Relaxed structures from a DFT study of one Zn atom on free-standing pristine monolayer 1H-MoSe2

They can include metastable forms and reference structures, such as a clean host or a free molecule. Learned potentials proposed many of the starting structures, and made any amorphous part.

A slab (Mo27Se54Zn), relaxed in r2SCAN+rVV10:
82
Lattice="14.8664 8.5831 0 -14.8664 8.5831 0 0 0 17" pbc="T T F"
Se -1.65 0.952 5.439
Se 1.648 0.952 5.439
Se -6.61 3.816 5.43
Se -3.305 3.816 5.43
Se -0.001 3.809 5.438
Se 3.303 3.816 5.43
Se 6.608 3.816 5.43
Se -11.569 6.679 5.438
Se -8.263 6.677 5.431
Se -4.957 6.676 5.429
Se -1.653 6.673 5.431
Se 1.65 6.673 5.432
Se 4.955 6.676 5.429
Se 8.26 6.677 5.432
Se 11.566 6.679 5.438
Se -9.911 9.536 5.43
Se -6.608 9.537 5.429
Se -3.305 9.536 5.429
Se -0.001 9.535 5.43
Se 3.303 9.536 5.429
Se 6.605 9.537 5.429
Se 9.908 9.536 5.43
Se -4.955 12.399 5.432
Se -1.655 12.397 5.43
Se 1.652 12.397 5.429
Se 4.952 12.399 5.431
Se -0.001 15.262 5.438
Mo -3.309 1.91 7.085
Mo -0.001 1.906 7.101
Mo 3.307 1.91 7.086
Mo -8.262 4.769 7.088
Mo -4.958 4.769 7.087
Mo -1.654 4.767 7.091
Mo 1.651 4.767 7.092
Mo 4.955 4.769 7.088
Mo 8.259 4.769 7.089
Mo -13.217 7.63 7.101
Mo -9.913 7.631 7.091
Mo -6.609 7.63 7.088
Mo -3.305 7.629 7.088
Mo -0.001 7.628 7.089
Mo 3.303 7.629 7.088
Mo 6.606 7.63 7.088
Mo 9.91 7.631 7.092
Mo 13.214 7.63 7.101
Mo -8.259 10.491 7.088
Mo -4.956 10.49 7.088
Mo -1.653 10.489 7.087
Mo 1.651 10.489 7.087
Mo 4.954 10.49 7.088
Mo 8.257 10.491 7.087
Mo -0.001 13.346 7.085
Mo -3.303 13.351 7.091
Mo 3.301 13.351 7.091
Se -6.61 3.815 8.745
Se -3.309 3.816 8.747
Se 3.306 3.816 8.747
Se 6.607 3.815 8.746
Se -8.26 6.676 8.747
Se -4.957 6.676 8.746
Se -1.654 6.676 8.747
Se 1.651 6.676 8.747
Se 4.955 6.676 8.746
Se 8.257 6.676 8.747
Se -9.909 9.539 8.747
Se -6.608 9.537 8.746
Se -3.305 9.536 8.746
Se -0.001 9.536 8.745
Se 3.302 9.536 8.746
Se 6.605 9.537 8.746
Se 9.907 9.54 8.747
Se -4.957 12.397 8.747
Se -1.652 12.394 8.747
Se 1.65 12.394 8.747
Se 4.954 12.397 8.747
Se -1.663 0.959 8.752
Se 1.66 0.959 8.753
Se -0.001 3.818 8.755
Se -11.561 6.674 8.755
Se 11.559 6.674 8.755
Se -0.001 15.247 8.752
Zn 14.862 8.583 11.571

A slab (Mo27Se54Zn), relaxed in r2SCAN+rVV10:
82
Lattice="14.8664 8.5831 0 -14.8664 8.5831 0 0 0 17" pbc="T T F"
Se -1.627 0.945 5.493
Se -6.589 3.804 5.482
Se -3.285 3.803 5.484
Se 0.019 3.797 5.493
Se 3.323 3.803 5.484
Se -11.546 6.665 5.483
Se -8.242 6.665 5.482
Se -4.937 6.664 5.482
Se -1.633 6.662 5.483
Se 1.671 6.662 5.483
Se 4.975 6.664 5.482
Se 8.28 6.665 5.482
Se -13.201 9.528 5.493
Se -9.894 9.527 5.483
Se -6.589 9.526 5.481
Se -3.285 9.524 5.481
Se 0.019 9.523 5.482
Se 3.323 9.524 5.481
Se 6.627 9.526 5.481
Se 9.932 9.527 5.483
Se -8.24 12.387 5.482
Se -4.936 12.387 5.481
Se -1.633 12.386 5.482
Se 1.671 12.386 5.482
Se 4.974 12.387 5.481
Se -3.282 15.248 5.483
Se 0.019 15.247 5.484
Mo -3.286 1.899 7.143
Mo -8.241 4.757 7.139
Mo -4.938 4.758 7.141
Mo -1.636 4.757 7.143
Mo 1.674 4.757 7.143
Mo 4.976 4.758 7.141
Mo -9.893 7.618 7.141
Mo -6.589 7.618 7.139
Mo -3.286 7.618 7.14
Mo 0.019 7.617 7.141
Mo 3.323 7.618 7.14
Mo 6.627 7.618 7.139
Mo 9.931 7.618 7.141
Mo -11.542 10.482 7.143
Mo -8.24 10.48 7.14
Mo -4.937 10.479 7.139
Mo -1.633 10.478 7.139
Mo 1.671 10.478 7.139
Mo 4.975 10.479 7.139
Mo 8.278 10.48 7.14
Mo -6.587 13.34 7.139
Mo -3.284 13.339 7.14
Mo 0.019 13.338 7.141
Mo 3.322 13.339 7.14
Mo -1.631 16.198 7.143
Mo 1.669 16.198 7.143
Mo 0.019 1.896 7.161
Se -6.59 3.804 8.798
Se -3.289 3.806 8.803
Se 0.019 3.813 8.808
Se 3.327 3.806 8.803
Se -8.241 6.664 8.798
Se -4.938 6.665 8.798
Se -1.634 6.666 8.8
Se 1.672 6.666 8.8
Se 4.976 6.665 8.798
Se 8.278 6.664 8.798
Se -13.187 9.52 8.808
Se -9.89 9.526 8.8
Se -6.588 9.526 8.797
Se -3.285 9.525 8.797
Se 0.019 9.525 8.798
Se 3.323 9.525 8.797
Se 6.626 9.526 8.797
Se 9.928 9.526 8.8
Se 13.225 9.52 8.808
Se -8.238 12.387 8.798
Se -4.936 12.386 8.797
Se -1.633 12.384 8.798
Se 1.671 12.384 8.798
Se 4.974 12.386 8.797
Se -3.286 15.245 8.8
Se 0.019 15.242 8.803
Se 3.323 15.245 8.799
Zn 0.021 1.892 11.519

A slab (Mo27Se54Zn), relaxed in r2SCAN+rVV10:
82
Lattice="14.8664 8.5831 0 -14.8664 8.5831 0 0 0 17" pbc="T T F"
Se -3.272 4.018 6.491
Se 8.09 6.54 6.484
Se -3.45 15.094 6.542
Se -1.561 1.177 6.611
Se -8.27 6.648 6.609
Se 4.915 6.64 6.598
Se -4.957 6.729 6.577
Se -1.605 6.747 6.604
Se 1.667 6.691 6.617
Se 10.053 9.447 6.613
Se -6.633 9.516 6.597
Se 3.327 9.545 6.608
Se 6.639 9.51 6.573
Se -3.283 9.562 6.621
Se 0.036 9.573 6.643
Se -8.316 12.317 6.606
Se -4.993 12.328 6.599
Se 4.953 12.392 6.636
Se 8.286 12.373 6.566
Se 3.29 3.771 6.658
Se 0.055 3.861 6.652
Se -9.944 9.487 6.663
Se -1.577 12.411 6.714
Se 1.635 12.445 6.732
Se 3.256 15.241 6.729
Se -13.201 9.462 6.795
Se -0.29 15.392 7.215
Mo -3.241 2.268 8.21
Mo -4.943 4.815 8.219
Mo 9.645 7.343 8.203
Mo 6.589 7.584 8.234
Mo 11.976 8.317 8.176
Mo 8.316 10.448 8.203
Mo 4.945 4.742 8.278
Mo 1.675 4.816 8.309
Mo -1.631 4.855 8.269
Mo -9.873 7.575 8.322
Mo -6.611 7.621 8.252
Mo 3.316 7.634 8.266
Mo -3.293 7.65 8.254
Mo 0.035 7.663 8.283
Mo -8.271 10.438 8.285
Mo -4.991 10.454 8.27
Mo -1.636 10.48 8.315
Mo 1.715 10.473 8.309
Mo 5.008 10.457 8.259
Mo -3.351 13.203 8.298
Mo -6.675 13.287 8.251
Mo 6.656 13.315 8.255
Mo 0.096 2.046 8.389
Mo -11.535 10.479 8.363
Mo 3.351 13.326 8.363
Mo -13.072 7.594 8.545
Mo 0.035 13.249 8.51
Zn -0.633 16.564 9.354
Se 10.047 9.418 9.761
Se -8.192 6.618 9.936
Se -4.958 6.698 9.899
Se -1.635 6.746 9.93
Se 4.95 6.666 9.917
Se -6.615 9.496 9.937
Se -3.322 9.518 9.934
Se 3.379 9.511 9.94
Se 6.689 9.504 9.885
Se -8.29 12.341 9.934
Se -5.031 12.331 9.944
Se 5.05 12.339 9.944
Se 8.322 12.339 9.877
Se -3.359 15.149 9.893
Se 3.325 3.845 9.974
Se -3.317 4.009 9.962
Se 0.023 3.959 9.999
Se 8.13 6.567 9.97
Se 1.682 6.723 9.952
Se -9.867 9.493 9.982
Se 0.037 9.536 9.96
Se -1.709 12.32 10.026
Se 1.772 12.274 10.047
Se 1.738 1.023 10.094
Se -1.734 1.3 10.056
Se -11.383 6.604 10.081
Se 0.383 14.916 10.516

A slab (Mo27Se54Zn), relaxed in r2SCAN+rVV10:
82
Lattice="14.8664 8.5831 0 -14.8664 8.5831 0 0 0 17" pbc="T T F"
Zn -0.001 1.925 5.479
Se -3.309 3.811 8.199
Se -0.001 3.82 8.195
Se 3.307 3.812 8.199
Se -8.26 6.67 8.204
Se -4.958 6.671 8.204
Se -1.654 6.671 8.202
Se 1.653 6.671 8.202
Se 4.956 6.671 8.204
Se 8.259 6.67 8.204
Se -13.207 9.526 8.193
Se -9.91 9.531 8.202
Se -6.608 9.531 8.204
Se -3.305 9.531 8.204
Se -0.001 9.53 8.204
Se 3.303 9.531 8.204
Se 6.606 9.531 8.204
Se 9.908 9.531 8.202
Se 13.205 9.526 8.194
Se -8.258 12.393 8.204
Se -4.956 12.391 8.204
Se -1.653 12.39 8.203
Se 1.651 12.39 8.203
Se 4.955 12.391 8.204
Se 8.257 12.393 8.204
Se -0.001 15.248 8.198
Se -3.305 15.251 8.202
Se 3.304 15.251 8.202
Mo -0.001 1.901 9.841
Mo -4.958 4.763 9.861
Mo -1.656 4.763 9.859
Mo 1.654 4.763 9.86
Mo 4.956 4.763 9.861
Mo -9.913 7.624 9.86
Mo -6.609 7.624 9.862
Mo -3.305 7.624 9.862
Mo -0.001 7.622 9.861
Mo 3.304 7.624 9.862
Mo 6.607 7.624 9.862
Mo 9.911 7.624 9.86
Mo -11.562 10.487 9.859
Mo -8.26 10.485 9.862
Mo -4.956 10.484 9.863
Mo -1.653 10.483 9.862
Mo 1.651 10.483 9.862
Mo 4.955 10.484 9.863
Mo 8.258 10.485 9.862
Mo 11.561 10.487 9.859
Mo -6.607 13.346 9.862
Mo -3.304 13.345 9.861
Mo -0.001 13.344 9.861
Mo 3.303 13.345 9.861
Mo 6.606 13.346 9.862
Mo -1.651 16.204 9.858
Mo 1.649 16.204 9.858
Se -1.647 0.951 11.509
Se 1.645 0.951 11.509
Se -3.305 3.808 11.518
Se -0.001 3.802 11.51
Se 3.303 3.808 11.518
Se -8.262 6.671 11.52
Se -4.957 6.67 11.52
Se -1.653 6.668 11.519
Se 1.651 6.668 11.519
Se 4.955 6.67 11.52
Se 8.26 6.671 11.52
Se -9.914 9.532 11.518
Se -6.609 9.531 11.521
Se -3.305 9.53 11.52
Se -0.001 9.529 11.52
Se 3.303 9.53 11.521
Se 6.607 9.531 11.521
Se 9.912 9.532 11.518
Se -8.26 12.392 11.52
Se -4.956 12.392 11.52
Se -1.652 12.391 11.519
Se 1.651 12.391 11.519
Se 4.954 12.392 11.52
Se 8.258 12.392 11.52
Se -3.302 15.254 11.518
Se -0.001 15.253 11.517
Se 3.301 15.254 11.518

A slab (Mo27Se54Zn), relaxed in r2SCAN+rVV10:
82
Lattice="14.8664 8.5831 0 -14.8664 8.5831 0 0 0 17" pbc="T T F"
Se 8.024 6.536 6.741
Se -1.643 1.093 6.84
Se -6.542 3.778 6.845
Se 3.285 3.804 6.841
Se 0.023 3.876 6.826
Se -3.272 4.005 6.757
Se -11.409 6.623 6.81
Se -8.182 6.635 6.832
Se 4.885 6.647 6.836
Se 11.344 6.556 6.806
Se -4.924 6.719 6.839
Se 1.645 6.704 6.832
Se -1.617 6.754 6.837
Se -13.14 9.528 6.849
Se -9.887 9.488 6.838
Se -6.606 9.512 6.832
Se 3.336 9.53 6.837
Se 6.641 9.504 6.844
Se -3.285 9.574 6.84
Se 0.018 9.585 6.84
Se -8.337 12.318 6.83
Se -5.039 12.345 6.839
Se 1.747 12.362 6.83
Se 5.032 12.361 6.842
Se 0.254 15.146 6.754
Se 10.007 9.449 6.915
Se -1.626 12.464 6.865
Mo 0.102 2.006 8.5
Mo -3.232 2.274 8.5
Mo -8.183 4.736 8.5
Mo 4.917 4.738 8.5
Mo 8.132 4.699 8.5
Mo -4.914 4.816 8.5
Mo 1.651 4.806 8.5
Mo -1.631 4.858 8.5
Mo 9.527 7.328 8.5
Mo -12.972 7.582 8.5
Mo -9.815 7.576 8.5
Mo -6.575 7.626 8.5
Mo 3.282 7.631 8.5
Mo 6.532 7.578 8.5
Mo -3.274 7.676 8.5
Mo 0.023 7.683 8.5
Mo 11.798 8.333 8.5
Mo -8.265 10.438 8.5
Mo -11.522 10.478 8.5
Mo -4.975 10.465 8.5
Mo -1.636 10.533 8.5
Mo 1.702 10.489 8.5
Mo 5 10.458 8.5
Mo 8.294 10.454 8.5
Mo -3.4 13.28 8.5
Mo 0.128 13.294 8.5
Mo 3.396 13.323 8.5
Zn -0.608 16.52 8.5
Se 10.007 9.449 10.085
Se -1.626 12.464 10.135
Se -1.643 1.092 10.16
Se -6.542 3.777 10.156
Se 3.285 3.804 10.16
Se 0.023 3.876 10.175
Se -3.272 4.005 10.243
Se -11.409 6.623 10.19
Se -8.182 6.635 10.169
Se 4.885 6.647 10.164
Se 11.344 6.556 10.194
Se -4.924 6.719 10.162
Se 1.645 6.704 10.168
Se -1.617 6.754 10.164
Se -13.14 9.528 10.151
Se -9.887 9.488 10.162
Se -6.606 9.512 10.168
Se 3.336 9.53 10.163
Se 6.641 9.504 10.157
Se -3.285 9.574 10.16
Se 0.018 9.585 10.161
Se -8.337 12.318 10.17
Se -5.039 12.345 10.161
Se 1.747 12.362 10.171
Se 5.032 12.361 10.159
Se 0.254 15.146 10.246
Se 8.024 6.536 10.259
